Relaxed structures: P-62m TaN(10-10) on P-3m1 La2O3(0001)

6 cells of TaN(10-10) on 7 of La2O3(0001), with [1-21-9] along [5-4-10]; the film is strained by +3.2% and +0.0% in the plane and −0.9% along its normal. The learned potential PET-MAD placed the film on the substrate, for up to three pairs of terminations. DFT then relaxed up to 6 Å on each side of the interface, with the rest of the substrate held and the rest of the film rigid, and the same atoms of each slab alone.

The interface (42 La, 54 N, 63 O and 54 Ta atoms), relaxed in r2SCAN+rVV10:
213
Lattice="-1.9621 10.1951 0 -7.8482 -6.7967 0 0 0 44.8" pbc="T T F"
O -7.849 -4.535 7.254
O -5.888 -1.136 7.254
O -1.963 -1.136 7.254
O -7.849 2.262 7.254
O -3.925 2.262 7.254
O -5.887 5.66 7.254
O -1.963 5.66 7.254
La -7.851 -2.271 7.882
La -3.927 -2.271 7.882
La -5.889 1.127 7.882
La -1.965 1.127 7.882
La -7.851 4.525 7.882
La -3.927 4.525 7.882
La -1.965 7.924 7.882
O -7.846 -6.79 9.417
O -5.883 -3.392 9.417
O -7.846 0.007 9.417
O -3.921 0.007 9.417
O -5.883 3.405 9.417
O -1.959 3.405 9.417
O -3.921 6.803 9.417
La -7.851 -4.533 10.911
La -5.889 -1.135 10.911
La -1.965 -1.135 10.911
La -7.851 2.263 10.911
La -3.927 2.263 10.911
La -5.889 5.662 10.911
La -1.965 5.662 10.911
O -7.846 -2.265 11.584
O -3.922 -2.265 11.584
O -5.884 1.134 11.584
O -1.96 1.134 11.584
O -7.846 4.532 11.584
O -3.922 4.532 11.584
O -1.96 7.93 11.584
O -7.848 -4.531 13.35
O -5.886 -1.133 13.35
O -1.962 -1.133 13.35
O -7.848 2.266 13.35
O -3.924 2.266 13.35
O -5.886 5.664 13.35
O -1.962 5.664 13.35
La -7.848 -2.266 14.009
La -3.924 -2.266 14.009
La -5.886 1.133 14.009
La -1.962 1.133 14.009
La -7.848 4.531 14.009
La -3.924 4.531 14.009
La -1.962 7.929 14.009
O -5.886 -3.398 15.499
O -7.848 0 15.499
O -3.924 0 15.499
O 0 0 15.499
O -5.886 3.398 15.499
O -1.962 3.398 15.499
O -3.924 6.797 15.499
La -7.848 -4.531 16.99
La -5.886 -1.133 16.99
La -1.962 -1.133 16.99
La -7.848 2.266 16.99
La -3.924 2.266 16.99
La -5.886 5.664 16.99
La -1.962 5.664 16.99
O -7.848 -2.266 17.648
O -3.924 -2.266 17.648
O -5.886 1.133 17.648
O -1.962 1.133 17.648
O -7.848 4.531 17.648
O -3.924 4.531 17.648
O -1.962 7.929 17.648
O -7.806 -4.428 19.375
O -3.97 2.178 19.429
O -5.844 5.642 19.379
O -2.013 -1.166 19.517
O -7.827 2.318 19.453
O -2.034 5.716 19.474
O -5.8 -1.204 19.578
La -7.858 4.607 20.016
La -7.955 -2.173 20.142
La -5.919 1.087 20.093
La -1.919 1.189 20.105
La -1.957 7.972 20.114
La -3.856 -2.408 20.155
La -3.894 4.413 20.166
O -7.838 0.186 21.335
O -1.938 3.277 21.323
O -7.734 -6.361 21.407
O -4.268 6.19 21.808
O -5.606 -3.726 21.894
O -5.898 3.264 21.992
O -3.911 -0.02 22.236
O -2.316 8.039 22.695
O -7.903 -2.153 22.816
La -8.057 2.26 22.765
La -7.832 -4.433 22.869
La -5.851 -1.293 23.053
La -1.994 5.826 23.182
La -5.786 5.411 23.287
La -4.233 1.976 23.758
La -1.894 -0.833 23.852
O -6.638 0.833 23.93
O -3.617 4.213 24.025
O -1.851 1.71 24.137
O -9.424 3.58 24.125
O -4.152 -2.445 24.468
N -1.704 5.755 25.846
N -7.598 -3.386 25.893
N -3.528 0.179 25.91
Ta -6.888 1.115 25.869
N -5.473 2.446 25.919
Ta -3.275 4.563 25.939
N -7.43 4.76 25.914
N -3.553 8.096 25.944
Ta -1.286 2.181 25.963
Ta -8.903 3.467 25.971
Ta -4.901 -1.212 26.062
Ta -5.07 6.846 26.06
Ta -8.138 -1.839 27.237
Ta -6.114 3.904 27.346
Ta -2.197 7.264 27.304
Ta -6.156 -4.063 27.353
Ta -2.151 -0.632 27.378
Ta -4.151 1.626 27.368
N -7.862 0.362 27.545
N -5.944 -1.893 27.636
N -1.944 9.44 27.631
N -1.991 1.515 27.706
N -3.958 3.787 27.686
N -5.926 6.048 27.719
N -7.884 -3.58 28.603
N -3.965 -0.197 28.598
N -5.927 2.084 28.595
N -7.875 4.338 28.603
N -1.975 5.478 28.578
N -3.933 7.738 28.604
Ta -6.142 -0.086 28.835
Ta -8.074 2.173 28.844
Ta -4.154 -2.346 28.886
Ta -0.219 1.05 28.882
Ta -2.19 3.329 28.881
Ta -4.148 5.589 28.883
Ta -7.101 -2.912 30.342
N -5.57 -1.576 30.349
Ta -3.178 0.483 30.342
N -7.526 0.676 30.335
Ta -5.139 2.749 30.345
Ta -7.099 5.016 30.347
Ta -1.212 6.142 30.336
Ta -3.169 8.413 30.348
N -1.637 1.818 30.362
N -9.474 2.941 30.351
N -3.598 4.086 30.361
N -5.561 6.353 30.366
Ta -4.158 -2.346 31.83
Ta -6.12 -0.08 31.83
Ta -0.234 1.052 31.83
Ta -8.082 2.185 31.83
Ta -2.196 3.318 31.83
Ta -4.158 5.583 31.83
N -7.869 -3.587 32.095
N -3.945 -0.189 32.095
N -5.907 2.077 32.095
N -7.869 4.343 32.095
N -1.983 5.475 32.095
N -3.945 7.741 32.095
N -5.907 -1.889 33.053
N -7.869 0.377 33.053
N -1.983 1.509 33.053
N -3.945 3.775 33.053
N -5.907 6.04 33.053
N -1.983 9.439 33.053
Ta -6.117 -4.052 33.326
Ta -8.079 -1.786 33.326
Ta -2.193 -0.653 33.326
Ta -4.155 1.612 33.326
Ta -6.117 3.878 33.326
Ta -2.193 7.276 33.326
N -7.513 -3.279 34.826
Ta -5.132 -1.217 34.791
N -3.589 0.119 34.826
Ta -7.094 1.049 34.791
Ta -1.208 2.182 34.791
N -5.551 2.385 34.826
Ta -9.056 3.314 34.791
Ta -3.17 4.447 34.791
N -7.513 4.65 34.826
N -1.627 5.783 34.826
Ta -5.132 6.713 34.791
N -3.589 8.049 34.826
Ta -6.076 -4.017 36.302
Ta -8.038 -1.751 36.302
Ta -2.151 -0.619 36.302
Ta -4.114 1.647 36.302
Ta -6.076 3.913 36.302
Ta -2.151 7.311 36.302
N -5.869 -1.853 36.656
N -7.831 0.413 36.656
N -1.945 1.546 36.656
N -3.907 3.811 36.656
N -5.869 6.077 36.656
N -1.945 9.475 36.656
Ta -7.901 -5.589 37.526
Ta -3.977 -2.191 37.526
Ta -5.939 0.075 37.526
Ta -7.901 2.34 37.526
Ta -2.015 3.473 37.526
Ta -3.977 5.739 37.526
N -7.805 -3.529 37.584
N -3.881 -0.131 37.584
N -5.843 2.134 37.584
N -7.805 4.4 37.584
N -1.919 5.533 37.584
N -3.881 7.798 37.584

The strained slab of P-62m TaN(10-10) alone (54 N and 54 Ta atoms), relaxed in r2SCAN+rVV10:
108
Lattice="-1.9621 10.1951 0 -7.8482 -6.7967 0 0 0 25.6" pbc="T T F"
Ta -5.083 -1.098 7.002
Ta -7.045 1.168 7.002
Ta -1.159 2.301 7.002
Ta -9.007 3.433 7.002
Ta -3.121 4.566 7.002
Ta -5.083 6.832 7.002
N -7.564 -3.249 7.073
N -3.64 0.15 7.073
N -5.602 2.415 7.073
N -7.564 4.681 7.073
N -1.678 5.814 7.073
N -3.64 8.079 7.073
Ta -6.163 -4.017 8.428
Ta -8.125 -1.751 8.428
Ta -2.239 -0.618 8.428
Ta -4.2 1.647 8.428
Ta -6.163 3.913 8.428
Ta -2.238 7.311 8.428
N -5.901 -1.808 8.684
N -7.863 0.457 8.684
N -1.977 1.59 8.684
N -3.939 3.856 8.684
N -5.901 6.121 8.684
N -1.977 9.52 8.684
N -7.885 -3.527 9.718
N -3.961 -0.129 9.718
N -5.923 2.137 9.718
N -7.886 4.403 9.718
N -1.999 5.535 9.718
N -3.961 7.801 9.718
Ta -4.167 -2.287 9.94
Ta -6.129 -0.021 9.94
Ta -0.243 1.111 9.94
Ta -8.091 2.244 9.94
Ta -2.205 3.377 9.94
Ta -4.167 5.643 9.94
Ta -7.111 -2.858 11.444
N -5.576 -1.526 11.432
Ta -3.187 0.54 11.444
N -7.538 0.739 11.432
N -1.652 1.872 11.432
Ta -5.149 2.806 11.444
N -9.5 3.005 11.432
N -3.614 4.138 11.432
Ta -7.111 5.071 11.444
Ta -1.225 6.204 11.444
N -5.576 6.403 11.432
Ta -3.187 8.47 11.444
Ta -4.178 -2.295 12.918
Ta -6.14 -0.03 12.918
Ta -0.254 1.103 12.918
Ta -8.102 2.236 12.918
Ta -2.216 3.369 12.918
Ta -4.178 5.634 12.918
N -7.888 -3.536 13.183
N -3.964 -0.138 13.183
N -5.926 2.128 13.183
N -7.888 4.393 13.183
N -2.002 5.526 13.183
N -3.964 7.792 13.183
N -5.926 -1.838 14.14
N -7.888 0.427 14.14
N -2.002 1.56 14.14
N -3.964 3.826 14.14
N -5.926 6.091 14.14
N -2.002 9.49 14.14
Ta -6.136 -4.001 14.413
Ta -8.098 -1.736 14.413
Ta -2.212 -0.603 14.413
Ta -4.174 1.663 14.413
Ta -6.136 3.928 14.413
Ta -2.212 7.327 14.413
N -7.532 -3.228 15.913
Ta -5.152 -1.166 15.879
N -3.608 0.17 15.913
Ta -7.114 1.1 15.879
Ta -1.227 2.232 15.879
N -5.57 2.435 15.913
Ta -9.076 3.365 15.879
Ta -3.189 4.498 15.879
N -7.532 4.701 15.913
N -1.646 5.834 15.913
Ta -5.152 6.763 15.879
N -3.608 8.099 15.913
Ta -6.095 -3.966 17.389
Ta -8.057 -1.7 17.389
Ta -2.171 -0.568 17.389
Ta -4.133 1.698 17.389
Ta -6.095 3.963 17.389
Ta -2.171 7.362 17.389
N -5.889 -1.802 17.743
N -7.851 0.464 17.743
N -1.965 1.596 17.743
N -3.927 3.862 17.743
N -5.889 6.128 17.743
N -1.965 9.526 17.743
Ta -7.92 -5.538 18.614
Ta -3.996 -2.14 18.614
Ta -5.958 0.126 18.614
Ta -7.92 2.391 18.614
Ta -2.034 3.524 18.614
Ta -3.996 5.789 18.614
N -7.825 -3.479 18.672
N -3.9 -0.08 18.672
N -5.863 2.185 18.672
N -7.825 4.451 18.672
N -1.938 5.584 18.672
N -3.9 7.849 18.672

The interface (42 La, 54 N, 63 O and 54 Ta atoms), relaxed in r2SCAN+rVV10:
213
Lattice="-1.9621 10.1951 0 -7.8482 -6.7967 0 0 0 44.8" pbc="T T F"
O -7.849 -4.535 7.048
O -5.888 -1.136 7.048
O -1.963 -1.136 7.048
O -7.849 2.262 7.048
O -3.925 2.262 7.048
O -5.887 5.66 7.048
O -1.963 5.66 7.048
La -7.851 -2.271 7.676
La -3.927 -2.271 7.676
La -5.889 1.127 7.676
La -1.965 1.127 7.676
La -7.851 4.525 7.676
La -3.927 4.525 7.676
La -1.965 7.924 7.676
O -7.846 -6.79 9.211
O -5.883 -3.392 9.211
O -7.846 0.007 9.211
O -3.921 0.007 9.211
O -5.883 3.405 9.211
O -1.959 3.405 9.211
O -3.921 6.803 9.211
La -7.851 -4.533 10.705
La -5.889 -1.135 10.705
La -1.965 -1.135 10.705
La -7.851 2.263 10.705
La -3.927 2.263 10.705
La -5.889 5.662 10.705
La -1.965 5.662 10.705
O -7.846 -2.265 11.378
O -3.922 -2.265 11.378
O -5.884 1.134 11.378
O -1.96 1.134 11.378
O -7.846 4.532 11.378
O -3.922 4.532 11.378
O -1.96 7.93 11.378
O -7.848 -4.531 13.144
O -5.886 -1.133 13.144
O -1.962 -1.133 13.144
O -7.848 2.266 13.144
O -3.924 2.266 13.144
O -5.886 5.664 13.144
O -1.962 5.664 13.144
La -7.848 -2.266 13.803
La -3.924 -2.266 13.803
La -5.886 1.133 13.803
La -1.962 1.133 13.803
La -7.848 4.531 13.803
La -3.924 4.531 13.803
La -1.962 7.929 13.803
O -5.886 -3.398 15.293
O -7.848 0 15.293
O -3.924 0 15.293
O 0 0 15.293
O -5.886 3.398 15.293
O -1.962 3.398 15.293
O -3.924 6.797 15.293
La -7.848 -4.531 16.784
La -5.886 -1.133 16.784
La -1.962 -1.133 16.784
La -7.848 2.266 16.784
La -3.924 2.266 16.784
La -5.886 5.664 16.784
La -1.962 5.664 16.784
O -7.848 -2.266 17.442
O -3.924 -2.266 17.442
O -5.886 1.133 17.442
O -1.962 1.133 17.442
O -7.848 4.531 17.442
O -3.924 4.531 17.442
O -1.962 7.929 17.442
O -1.987 -1.204 19.189
O -3.895 2.253 19.159
O -7.818 2.364 19.185
O -7.858 -4.487 19.292
O -5.879 5.591 19.329
O -1.949 5.649 19.337
O -5.904 -1.099 19.35
La -3.914 -2.314 19.813
La -5.884 1.24 19.831
La -1.925 1.057 19.925
La -3.886 4.437 19.932
La -1.883 8.014 19.949
La -7.896 -2.283 19.953
La -7.956 4.547 20.026
O -2.176 10.006 21.102
O -5.51 -3.175 21.414
O -7.55 0.593 21.454
O -2.37 3.175 21.496
O -3.825 0.031 21.623
O -5.514 3.21 21.676
O -3.928 6.725 21.794
O -8.051 -2.15 22.425
La -5.979 -1.06 22.48
O -7.91 4.583 22.544
La -5.936 5.729 22.816
La -3.734 2.128 22.925
La -1.98 -1.215 23.007
La -7.525 2.389 23.103
La -2.069 5.671 23.307
La -7.605 -4.239 23.515
O -1.336 0.884 23.709
O -1.751 8.235 23.653
O -4.47 -2.176 23.942
O -6.6 0.385 24.209
O -3.942 4.559 24.335
N -5.472 -4.708 25.333
N -7.301 -2.422 25.344
N -1.718 -1.27 25.395
N -3.652 1.004 25.43
N -5.62 3.079 25.404
N -1.489 6.44 25.496
Ta -5.222 -2.68 25.651
Ta -1.663 0.833 25.72
Ta -1.757 8.465 25.692
Ta -7.315 -0.417 25.772
Ta -3.523 3.032 25.826
Ta -5.477 5.109 25.815
Ta -6.405 -5.45 27.016
Ta -8.27 -3.2 27.019
Ta -2.443 -2.028 27.128
N -5.864 -1.138 27.141
N -0.092 -0.022 27.092
Ta -4.372 0.23 27.143
N -7.938 1.133 27.135
Ta -6.387 2.465 27.11
N -3.947 -3.414 27.177
N -2.018 2.305 27.205
N -3.96 4.563 27.216
Ta -2.405 5.863 27.168
Ta -5.362 -2.631 28.65
Ta -9.294 1.92 28.629
Ta -7.327 -0.366 28.668
Ta -1.449 0.782 28.652
Ta -3.403 3.052 28.685
Ta -5.377 5.309 28.67
N -5.62 -4.807 28.834
N -7.543 -2.55 28.844
N -1.67 -1.387 28.899
N -3.625 0.88 28.914
N -5.605 3.142 28.89
N -1.652 6.533 28.915
N -7.543 -6.484 29.851
N -3.621 -3.09 29.87
N -5.575 -0.831 29.866
N -7.545 1.448 29.858
N -1.647 2.579 29.875
N -3.617 4.855 29.882
Ta -7.334 -4.324 30.1
Ta -3.412 -0.924 30.119
Ta -5.378 1.345 30.116
Ta -7.344 3.608 30.106
Ta -1.445 4.738 30.114
Ta -3.409 7.012 30.122
N -5.939 -5.087 31.606
Ta -4.393 -3.766 31.605
N -7.901 -2.821 31.606
N -2.015 -1.688 31.606
Ta -6.355 -1.5 31.605
Ta -0.469 -0.367 31.605
N -3.977 0.578 31.606
Ta -8.318 0.765 31.605
Ta -2.431 1.898 31.605
N -5.939 2.843 31.606
Ta -4.393 4.164 31.605
N -2.015 6.241 31.606
Ta -7.342 -4.325 33.103
Ta -3.418 -0.927 33.103
Ta -5.38 1.339 33.103
Ta -7.342 3.604 33.103
Ta -1.456 4.737 33.103
Ta -3.418 7.003 33.103
N -7.55 -6.491 33.341
N -3.626 -3.092 33.341
N -5.588 -0.827 33.341
N -7.55 1.439 33.341
N -1.664 2.571 33.341
N -3.626 4.837 33.341
N -5.601 -4.802 34.361
N -7.563 -2.536 34.361
N -1.677 -1.403 34.361
N -3.639 0.862 34.361
N -5.601 3.128 34.361
N -1.677 6.526 34.361
Ta -5.374 -2.625 34.562
Ta -7.336 -0.359 34.562
Ta -1.45 0.774 34.562
Ta -9.298 1.906 34.562
Ta -3.412 3.039 34.562
Ta -5.374 5.305 34.562
Ta -6.369 -5.465 36.143
N -3.968 -3.389 36.059
Ta -8.331 -3.2 36.143
Ta -2.445 -2.067 36.143
N -5.93 -1.123 36.059
N -0.044 0.009 36.059
Ta -4.407 0.199 36.143
N -7.892 1.142 36.059
N -2.006 2.275 36.059
Ta -6.369 2.464 36.143
N -3.968 4.541 36.059
Ta -2.445 5.863 36.143
Ta -5.551 -2.774 37.393
Ta -7.513 -0.508 37.393
Ta -1.627 0.624 37.393
Ta -9.475 1.757 37.393
Ta -3.589 2.89 37.393
Ta -5.551 5.156 37.393
N -5.525 -4.733 37.804
N -7.487 -2.467 37.804
N -1.601 -1.335 37.804
N -3.563 0.931 37.804
N -5.525 3.197 37.804
N -1.601 6.595 37.804

The strained slab of P-62m TaN(10-10) alone (54 N and 54 Ta atoms), relaxed in r2SCAN+rVV10:
108
Lattice="-1.9621 10.1951 0 -7.8482 -6.7967 0 0 0 25.6" pbc="T T F"
N -7.249 -2.35 6.531
N -3.325 1.048 6.531
N -5.288 3.314 6.532
N -7.25 5.579 6.533
N -1.364 6.713 6.532
N -3.326 8.978 6.533
Ta -5.413 -2.742 7.036
Ta -7.377 -0.477 7.036
Ta -1.489 0.657 7.036
Ta -9.338 1.79 7.036
Ta -3.453 2.921 7.036
Ta -5.413 5.189 7.037
Ta -8.202 -3.17 8.223
Ta -4.278 0.228 8.223
Ta -6.241 2.494 8.223
Ta -8.203 4.759 8.223
Ta -2.317 5.893 8.223
Ta -4.279 8.158 8.223
N -5.798 -1.091 8.412
N -7.76 1.175 8.412
N -1.874 2.308 8.412
N -9.722 3.44 8.412
N -3.836 4.573 8.412
N -5.798 6.839 8.412
Ta -5.264 -2.612 9.864
Ta -7.226 -0.346 9.864
Ta -1.34 0.787 9.864
Ta -9.188 1.919 9.864
Ta -3.302 3.052 9.864
Ta -5.264 5.318 9.864
N -7.478 -2.544 10.038
N -3.554 0.855 10.038
N -5.516 3.12 10.038
N -7.477 5.386 10.038
N -1.591 6.519 10.038
N -3.553 8.784 10.038
N -5.48 -0.816 11.063
N -7.442 1.449 11.063
N -1.556 2.582 11.063
N -9.404 3.715 11.064
N -3.518 4.848 11.063
N -5.48 7.113 11.064
Ta -7.239 -4.319 11.3
Ta -3.315 -0.92 11.3
Ta -5.277 1.345 11.3
Ta -7.239 3.611 11.3
Ta -1.353 4.744 11.3
Ta -3.315 7.009 11.3
N -7.808 -2.822 12.796
Ta -6.263 -1.501 12.795
N -3.884 0.576 12.796
Ta -8.225 0.764 12.795
Ta -2.338 1.897 12.795
N -5.846 2.842 12.796
Ta -4.301 4.163 12.795
N -7.808 5.107 12.796
N -1.922 6.24 12.796
Ta -6.263 6.428 12.795
N -3.884 8.506 12.796
Ta -2.338 9.827 12.795
Ta -7.249 -4.326 14.293
Ta -3.325 -0.928 14.293
Ta -5.287 1.338 14.293
Ta -7.249 3.603 14.293
Ta -1.363 4.736 14.293
Ta -3.325 7.002 14.293
N -5.495 -0.828 14.531
N -7.457 1.438 14.531
N -1.571 2.57 14.531
N -9.419 3.703 14.531
N -3.533 4.836 14.531
N -5.495 7.102 14.531
N -7.471 -2.537 15.551
N -3.547 0.861 15.551
N -5.509 3.127 15.551
N -7.471 5.393 15.551
N -1.585 6.525 15.551
N -3.547 8.791 15.551
Ta -5.281 -2.626 15.753
Ta -7.244 -0.36 15.753
Ta -1.357 0.773 15.753
Ta -9.206 1.905 15.753
Ta -3.32 3.038 15.753
Ta -5.282 5.304 15.753
N -5.837 -1.124 17.249
N -7.799 1.141 17.249
N -1.913 2.274 17.249
N -9.761 3.407 17.249
N -3.875 4.54 17.249
N -5.837 6.805 17.249
Ta -8.239 -3.201 17.333
Ta -4.314 0.198 17.333
Ta -6.277 2.463 17.333
Ta -8.239 4.729 17.333
Ta -2.352 5.862 17.333
Ta -4.314 8.127 17.333
Ta -5.458 -2.775 18.583
Ta -7.42 -0.509 18.583
Ta -1.534 0.623 18.583
Ta -9.382 1.756 18.583
Ta -3.496 2.889 18.583
Ta -5.458 5.154 18.583
N -7.394 -2.469 18.994
N -3.47 0.93 18.994
N -5.432 3.196 18.994
N -7.394 5.461 18.994
N -1.508 6.594 18.994
N -3.47 8.859 18.994

The interface (42 La, 54 N, 63 O and 54 Ta atoms), relaxed in r2SCAN+rVV10:
213
Lattice="-1.9621 10.1951 0 -7.8482 -6.7967 0 0 0 44.8" pbc="T T F"
O -7.849 -4.535 7.208
O -5.888 -1.136 7.208
O -1.963 -1.136 7.208
O -7.849 2.262 7.208
O -3.925 2.262 7.208
O -5.887 5.66 7.208
O -1.963 5.66 7.208
La -7.851 -2.271 7.836
La -3.927 -2.271 7.836
La -5.889 1.127 7.836
La -1.965 1.127 7.836
La -7.851 4.525 7.836
La -3.927 4.525 7.836
La -1.965 7.924 7.836
O -7.846 -6.79 9.371
O -5.883 -3.392 9.371
O -7.846 0.007 9.371
O -3.921 0.007 9.371
O -5.883 3.405 9.371
O -1.959 3.405 9.371
O -3.921 6.803 9.371
La -7.851 -4.533 10.865
La -5.889 -1.135 10.865
La -1.965 -1.135 10.865
La -7.851 2.263 10.865
La -3.927 2.263 10.865
La -5.889 5.662 10.865
La -1.965 5.662 10.865
O -7.846 -2.265 11.538
O -3.922 -2.265 11.538
O -5.884 1.134 11.538
O -1.96 1.134 11.538
O -7.846 4.532 11.538
O -3.922 4.532 11.538
O -1.96 7.93 11.538
O -7.848 -4.531 13.304
O -5.886 -1.133 13.304
O -1.962 -1.133 13.304
O -7.848 2.266 13.304
O -3.924 2.266 13.304
O -5.886 5.664 13.304
O -1.962 5.664 13.304
La -7.848 -2.266 13.962
La -3.924 -2.266 13.962
La -5.886 1.133 13.962
La -1.962 1.133 13.962
La -7.848 4.531 13.962
La -3.924 4.531 13.962
La -1.962 7.929 13.962
O -5.886 -3.398 15.453
O -7.848 0 15.453
O -3.924 0 15.453
O 0 0 15.453
O -5.886 3.398 15.453
O -1.962 3.398 15.453
O -3.924 6.797 15.453
La -7.848 -4.531 16.944
La -5.886 -1.133 16.944
La -1.962 -1.133 16.944
La -7.848 2.266 16.944
La -3.924 2.266 16.944
La -5.886 5.664 16.944
La -1.962 5.664 16.944
O -7.848 -2.266 17.602
O -3.924 -2.266 17.602
O -5.886 1.133 17.602
O -1.962 1.133 17.602
O -7.848 4.531 17.602
O -3.924 4.531 17.602
O -1.962 7.929 17.602
O -7.802 -4.431 19.305
O -5.838 5.649 19.337
O -3.955 2.199 19.366
O -2.004 5.713 19.422
O -5.843 -1.199 19.474
O -1.975 -1.175 19.474
O -7.864 2.316 19.488
La -5.881 1.081 19.993
La -7.858 4.65 19.953
La -3.883 -2.367 20.088
La -7.963 -2.217 20.14
La -1.898 1.197 20.086
La -3.873 4.424 20.133
La -2.005 7.91 20.09
O -1.944 3.248 21.213
O -7.694 0.19 21.415
O -7.689 -6.259 21.453
O -4.26 6.396 21.722
O -5.603 -3.579 21.802
O -5.81 3.37 21.813
O -3.998 -0.04 21.955
La -8.021 2.358 22.508
O -2.272 8.151 22.698
O -7.973 -2.14 22.871
La -5.952 -1.142 22.922
La -7.805 -4.408 22.992
La -5.775 5.485 23.099
La -4.195 2.003 23.479
La -1.941 5.991 23.489
La -2.173 -1.06 23.655
O -1.898 1.433 23.896
O -3.415 4.159 23.852
O -6.587 1.254 23.987
O -8.62 3.878 24.192
O -4.098 -2.347 24.354
Ta -7.169 0.743 25.784
Ta -9.187 3.098 25.846
Ta -3.522 4.375 25.835
Ta -5.325 -1.484 25.942
N -1.492 -0.277 25.945
N -9.332 0.952 25.885
Ta -1.554 1.853 25.868
N -3.689 2.152 25.903
N -5.591 4.461 25.945
Ta -5.382 6.577 25.943
N -5.586 -3.612 26.002
N -7.457 -1.293 25.955
N -1.654 3.778 26.844
N -7.517 -5.277 26.893
N -7.408 2.645 26.863
N -3.515 -1.798 27.002
N -5.487 0.402 26.972
N -3.566 6.115 26.994
Ta -7.327 -3.141 27.151
Ta -3.348 0.318 27.222
Ta -5.302 2.602 27.235
Ta -7.298 4.839 27.232
Ta -1.398 5.945 27.164
Ta -3.322 8.226 27.225
N -5.891 -3.862 28.697
Ta -4.339 -2.523 28.712
N -7.84 -1.611 28.672
N -1.925 -0.456 28.705
Ta -6.305 -0.255 28.715
Ta -0.393 0.864 28.689
N -3.906 1.829 28.703
Ta -8.223 1.987 28.658
Ta -2.376 3.155 28.676
N -5.876 4.083 28.703
Ta -4.333 5.412 28.736
N -1.913 7.463 28.69
Ta -7.278 -3.095 30.164
Ta -3.337 0.313 30.176
Ta -5.311 2.579 30.185
Ta -7.273 4.839 30.184
Ta -1.378 5.967 30.166
Ta -3.334 8.241 30.18
N -7.481 -5.255 30.449
N -7.486 2.669 30.437
N -1.595 3.809 30.44
N -3.554 -1.848 30.455
N -5.513 0.414 30.458
N -3.543 6.086 30.468
N -5.513 -3.556 31.4
N -7.475 -1.29 31.4
N -1.589 -0.157 31.4
N -3.55 2.108 31.4
N -5.513 4.374 31.4
N -1.589 7.772 31.4
Ta -5.309 -1.386 31.663
Ta -7.271 0.879 31.663
Ta -1.385 2.012 31.663
Ta -9.233 3.145 31.663
Ta -3.347 4.277 31.663
Ta -5.309 6.543 31.663
Ta -6.304 -4.235 33.141
Ta -8.267 -1.969 33.141
Ta -2.38 -0.837 33.141
Ta -4.342 1.429 33.141
Ta -6.304 3.695 33.141
Ta -2.38 7.093 33.141
N -7.83 -5.556 33.166
N -3.906 -2.157 33.166
N -5.868 0.108 33.166
N -7.83 2.374 33.166
N -1.944 3.507 33.166
N -3.906 5.772 33.166
Ta -5.322 -1.401 34.643
Ta -7.284 0.865 34.643
Ta -1.398 1.997 34.643
Ta -9.246 3.13 34.643
Ta -3.36 4.263 34.643
Ta -5.322 6.528 34.643
N -5.535 -3.568 34.861
N -7.497 -1.303 34.861
N -1.611 -0.17 34.861
N -3.573 2.096 34.861
N -5.535 4.361 34.861
N -1.611 7.76 34.861
N -7.521 -5.288 35.945
N -3.597 -1.89 35.945
N -5.559 0.376 35.945
N -7.521 2.642 35.945
N -1.635 3.774 35.945
N -3.597 6.04 35.945
Ta -7.239 -3.061 36.166
Ta -3.315 0.337 36.166
Ta -5.277 2.603 36.166
Ta -7.239 4.868 36.166
Ta -1.353 6.001 36.166
Ta -3.315 8.266 36.166
N -5.774 -3.778 37.493
N -7.736 -1.513 37.493
N -1.85 -0.38 37.493
N -3.812 1.886 37.493
N -5.774 4.151 37.493
N -1.85 7.55 37.493
Ta -4.352 -2.552 37.655
Ta -6.314 -0.286 37.655
Ta -0.428 0.847 37.655
Ta -8.276 1.979 37.655
Ta -2.39 3.112 37.655
Ta -4.352 5.378 37.655
